Relaxed point defects in Y2Sr3Pd5 (P4/mmm)

Each is one defect in a periodic cell, named by the atoms that it adds and removes. Nearby atoms may have rearranged, and its site needn't be the most stable one. Unless it was free, the lattice is the bulk crystal's, which may come from another functional.

One interstitial H atom (HPd10Sr6Y4), relaxed in r2SCAN with the lattice free:
21
Lattice="-3.5846 -3.6187 0 -3.5845 0 18.3987 -0.0001 0 -36.7975" pbc="T T T"
Sr -3.583 -3.604 -27.598
H -3.583 -1.815 -25.647
Sr -3.583 -3.607 -23.732
Pd -5.376 -1.815 -18.352
Y -3.583 -0.005 -16.633
Pd -5.372 -1.815 -15.18
Sr -3.583 0 -12.967
Pd -5.351 -1.815 -11.094
Pd -1.815 -1.815 -11.094
Pd -5.286 -1.815 -7.253
Pd -1.88 -1.815 -7.253
Pd -5.369 -1.815 -3.121
Y -3.583 -0.004 -1.669
Pd -5.375 -1.815 0.047
Y -3.583 -0.006 1.766
Pd -5.379 -1.815 3.219
Sr -3.583 -0.012 5.432
Sr -3.583 -0.027 9.199
Sr -3.583 -0.023 13.065
Pd -5.382 -1.815 15.277
Y -3.583 -0.008 16.73
